Relaxed point defects in CdIn4Sb4S (R3m)

Each is one defect in a periodic cell, named by the atoms that it adds and removes. Nearby atoms may have rearranged, and its site needn't be the most stable one. Unless it was free, the lattice is the bulk crystal's, which may come from another functional.

Ge in place of one In atom (Cd7GeIn27S7Sb28, charge -1), relaxed in HSE06:
70
Lattice="-9.1424 -7.9175 0 2.2856 -11.8763 0 0 -2.6392 18.4558" pbc="T T T"
Cd -4.541 -15.879 0.004
Cd -6.828 -11.906 0.003
Cd 0.02 -7.965 0.006
S -6.839 -17.172 0.789
S -4.548 -13.191 0.77
S 0.012 -13.196 0.757
S -2.293 -9.256 0.793
S -6.846 -9.247 0.774
S -4.521 -5.294 0.779
S 0.041 -5.281 0.756
In -6.867 -17.126 3.304
In -4.571 -13.157 3.281
In -0.002 -13.163 3.268
In -6.866 -9.205 3.286
In -2.303 -9.201 3.303
In -4.582 -5.245 3.286
In -0.001 -5.243 3.267
Sb -6.851 -14.484 4.233
Sb -2.278 -14.483 4.231
Sb -0.006 -10.538 4.246
Sb -2.285 -6.561 4.23
Sb -0.001 -2.619 4.236
Sb -4.576 -10.535 4.252
Sb -6.858 -6.577 4.252
In -4.582 -18.464 7.088
In -6.865 -14.503 7.074
In -2.278 -14.51 7.066
In -4.577 -10.556 7.09
In -0.004 -10.55 7.083
In -2.301 -6.589 7.065
In -0.005 -2.635 7.079
Sb -6.856 -19.8 8.048
Sb -4.562 -15.823 8.023
Sb -4.572 -7.917 8.049
Sb -0.007 -7.911 8.016
Sb -6.856 -11.877 8.061
Sb -2.276 -11.882 8.053
Sb -2.28 -3.96 8.055
In -6.858 -19.749 10.886
In -4.584 -15.835 10.866
In -6.862 -11.861 10.909
In -2.283 -11.876 10.899
In -4.568 -7.914 10.897
In 0.003 -7.926 10.857
In -2.28 -3.949 10.905
Sb -2.282 -17.15 11.854
Sb -6.855 -17.122 11.866
Sb -4.564 -13.207 11.852
Sb 0.024 -13.187 11.862
Sb -6.859 -9.22 11.863
Sb -2.27 -9.242 11.862
Sb 0.012 -5.299 11.854
Ge -6.849 -17.143 14.679
In -2.266 -17.132 14.708
In -4.567 -13.23 14.694
In 0.06 -13.149 14.714
In -2.286 -9.272 14.72
In -6.856 -9.173 14.719
In 0.053 -5.326 14.698
Sb -2.253 -6.616 15.64
Sb -4.598 -18.391 15.675
Sb -6.809 -14.606 15.671
Sb -2.229 -14.491 15.651
Sb -4.6 -10.584 15.66
Sb 0.082 -10.494 15.675
Sb 0.039 -2.668 15.65
Cd -2.279 -14.513 18.437
Cd -9.118 -10.576 18.437
Cd -4.56 -10.58 18.448
Cd -2.262 -6.616 18.424

Sn in place of one Sb atom (Cd7In28S7Sb27Sn, charge +1), relaxed in r2SCAN:
70
Lattice="-9.1424 -7.9175 0 2.2856 -11.8763 0 0 -2.6392 18.4558" pbc="T T T"
Cd -6.528 -12.015 0.094
Cd 0.252 -8.111 0.094
S -6.722 -17.401 0.725
S -4.293 -13.241 0.719
S -0.019 -13.129 0.764
S -6.75 -9.359 0.763
S -2.202 -9.203 0.763
S -4.675 -5.293 0.771
S 1.075 -5.897 1.593
In -6.822 -17.299 3.242
In -4.436 -13.195 3.235
In -0.018 -13.215 3.282
In -6.728 -9.297 3.264
In -2.226 -9.268 3.269
In -4.644 -5.26 3.291
In -0.204 -5.172 3.661
Sn -6.758 -14.598 3.802
Sb 0.024 -10.604 4.25
Sb -2.229 -14.55 4.288
Sb -4.475 -10.601 4.251
Sb -6.836 -6.692 4.255
Sb -2.409 -6.67 4.296
Sb 0.056 -2.517 4.288
In -7.104 -14.356 6.835
In -4.635 -18.435 7.09
In -2.348 -14.477 7.127
In -4.619 -10.519 7.093
In -0.072 -10.528 7.089
In -2.404 -6.563 7.146
In -0.081 -2.533 7.139
Sb -4.751 -15.737 7.857
Sb -6.929 -11.824 8.023
Sb -0.078 -7.884 8.006
Sb -6.918 -19.717 8.098
Sb -2.337 -11.845 8.088
Sb -4.657 -7.901 8.098
Sb -2.336 -3.922 8.083
In -4.687 -15.751 10.748
In -6.9 -19.738 10.933
In -6.911 -11.86 10.888
In -2.328 -11.836 10.934
In -4.613 -7.893 10.94
In -0.04 -7.876 10.865
In -2.314 -3.905 10.933
Sb -2.376 -17.09 11.743
Sb -6.891 -17.101 11.853
Sb -4.618 -13.177 11.855
Sb -0.024 -13.149 11.9
Sb -6.9 -9.228 11.854
Sb -2.299 -9.204 11.893
Sb -0.034 -5.272 11.88
In -2.351 -17.089 14.582
In -6.883 -17.108 14.698
In -4.636 -13.208 14.71
In -0.03 -13.117 14.743
In -6.894 -9.209 14.692
In -0.011 -5.254 14.729
In -2.311 -9.241 14.75
Sb -4.583 -18.445 15.625
Sb -2.299 -14.489 15.633
Sb -4.609 -10.562 15.644
Sb -2.349 -6.565 15.586
Sb -0.024 -2.629 15.648
Sb -6.896 -14.526 15.774
Sb 0.01 -10.501 15.77
Cd -3.024 -6.182 18.228
Cd -4.607 -18.546 18.408
Cd -2.2 -14.391 18.411
Cd -8.997 -10.719 18.404
Cd -4.533 -10.636 18.414

Sn in place of one Sb atom (Cd16In64S16Sb63Sn, charge -1), relaxed in r2SCAN:
160
Lattice="-18.2847 0 0 -9.1424 -15.835 0 -9.1424 5.2783 18.4558" pbc="T T T"
Cd -22.853 -15.825 0.009
Cd -25.138 -11.874 0.007
Cd -20.559 -11.866 0.01
Cd -16.011 -11.87 0.01
Cd -11.437 -11.879 0.008
Cd -18.283 -7.932 0.011
Cd -9.146 -7.917 0
Cd -4.576 -7.915 -0.002
Cd -20.565 -3.966 0.008
Cd -15.999 -3.963 0.008
Cd -11.425 -3.957 -0.002
Cd -6.856 -3.962 -0.001
Cd -18.284 0 0.005
Cd -4.574 0.001 0.007
S -18.287 -13.223 0.732
S -20.592 -9.224 0.735
S -15.975 -9.226 0.735
S -22.853 -13.19 0.771
S -13.72 -13.198 0.771
S -9.144 -13.196 0.766
S -11.424 -9.238 0.763
S -6.864 -9.234 0.763
S -18.281 -5.285 0.771
S -13.705 -5.275 0.763
S -9.142 -5.28 0.765
S -4.574 -5.277 0.764
S -15.997 -1.319 0.767
S -11.428 -1.324 0.763
S -6.857 -1.329 0.763
S -2.285 -1.323 0.767
In -27.432 -13.197 3.284
In -22.843 -13.179 3.294
In -13.737 -13.189 3.294
In -18.293 -13.127 3.266
In -20.512 -9.27 3.27
In -16.057 -9.269 3.269
In -25.146 -9.238 3.282
In -11.429 -9.244 3.282
In -22.845 -5.275 3.284
In -18.278 -5.297 3.294
In -13.713 -5.273 3.282
In -9.141 -5.277 3.284
In -20.568 -1.32 3.285
In -15.999 -1.316 3.285
In -11.433 -1.315 3.282
In -6.852 -1.317 3.283
Sb -25.137 -14.509 4.227
Sb -20.556 -14.519 4.217
Sb -16.029 -14.519 4.215
Sb -11.439 -14.513 4.226
Sn -18.283 -10.555 4.225
Sb -9.143 -10.557 4.232
Sb -22.853 -10.53 4.219
Sb -13.72 -10.538 4.216
Sb -20.578 -6.613 4.217
Sb -15.978 -6.611 4.218
Sb -11.426 -6.599 4.229
Sb -6.853 -6.595 4.23
Sb -18.282 -2.646 4.228
Sb -13.713 -2.638 4.232
Sb -9.143 -2.637 4.229
Sb -4.57 -2.639 4.232
In -18.284 -10.554 6.998
In -27.429 -10.555 7.075
In -22.843 -10.56 7.061
In -13.729 -10.56 7.058
In -25.138 -6.597 7.073
In -20.555 -6.604 7.06
In -16.011 -6.604 7.061
In -11.433 -6.597 7.072
In -22.858 -2.636 7.074
In -18.287 -2.639 7.071
In -13.716 -2.636 7.075
In -9.145 -2.631 7.072
In -20.577 1.324 7.069
In -16.001 1.324 7.069
In -11.432 1.338 7.059
In -6.863 1.339 7.058
Sb -29.721 -11.87 8.041
Sb -25.137 -11.87 8.043
Sb -27.428 -7.912 8.044
Sb -22.85 -7.916 8.04
Sb -13.718 -7.918 8.04
Sb -25.146 -3.957 8.044
Sb -20.572 -3.963 8.041
Sb -16 -3.963 8.042
Sb -11.428 -3.957 8.045
Sb -22.867 0.006 8.04
Sb -18.289 0.003 8.037
Sb -13.711 0.006 8.042
Sb -9.147 0.009 8.039
Sb -20.556 -11.864 8.056
Sb -16.015 -11.864 8.056
Sb -18.282 -7.933 8.058
In -29.714 -11.874 10.885
In -25.138 -11.874 10.886
In -20.574 -11.879 10.89
In -15.993 -11.877 10.89
In -27.426 -7.916 10.889
In -22.851 -7.918 10.884
In -18.283 -7.91 10.892
In -13.715 -7.919 10.884
In -25.141 -3.957 10.888
In -20.569 -3.96 10.885
In -15.998 -3.961 10.887
In -11.427 -3.958 10.889
In -22.858 0.005 10.885
In -18.284 0.001 10.879
In -13.71 0.002 10.886
In -9.142 0.005 10.883
Sb -29.712 -9.235 11.862
Sb -25.137 -9.234 11.86
Sb -20.567 -9.237 11.866
Sb -15.998 -9.236 11.867
Sb -27.426 -5.277 11.863
Sb -22.855 -5.279 11.861
Sb -18.283 -5.274 11.871
Sb -13.711 -5.28 11.862
Sb -25.142 -1.317 11.86
Sb -20.57 -1.317 11.851
Sb -15.998 -1.319 11.852
Sb -11.424 -1.318 11.861
Sb -22.852 2.641 11.87
Sb -18.284 2.64 11.851
Sb -13.714 2.639 11.87
Sb -9.14 2.641 11.866
In -29.712 -9.232 14.706
In -25.141 -9.233 14.706
In -20.571 -9.236 14.709
In -15.999 -9.234 14.71
In -27.428 -5.277 14.708
In -22.859 -5.277 14.706
In -18.287 -5.275 14.714
In -13.713 -5.276 14.707
In -25.144 -1.319 14.705
In -20.572 -1.316 14.694
In -16.001 -1.318 14.696
In -11.427 -1.32 14.707
In -22.856 2.643 14.713
In -18.285 2.641 14.694
In -13.713 2.639 14.713
In -9.142 2.639 14.709
Sb -31.997 -10.551 15.677
Sb -27.427 -10.559 15.663
Sb -22.857 -10.555 15.676
Sb -18.285 -10.555 15.674
Sb -29.714 -6.595 15.674
Sb -25.142 -6.596 15.674
Sb -20.573 -6.596 15.676
Sb -16 -6.594 15.676
Sb -27.428 -2.637 15.675
Sb -22.853 -2.634 15.665
Sb -18.288 -2.632 15.67
Sb -13.72 -2.634 15.666
Sb -25.141 1.32 15.676
Sb -20.567 1.322 15.668
Sb -16.003 1.32 15.668
Sb -11.427 1.319 15.676
Cd -22.851 -2.636 18.453
Cd -18.284 5.272 18.451
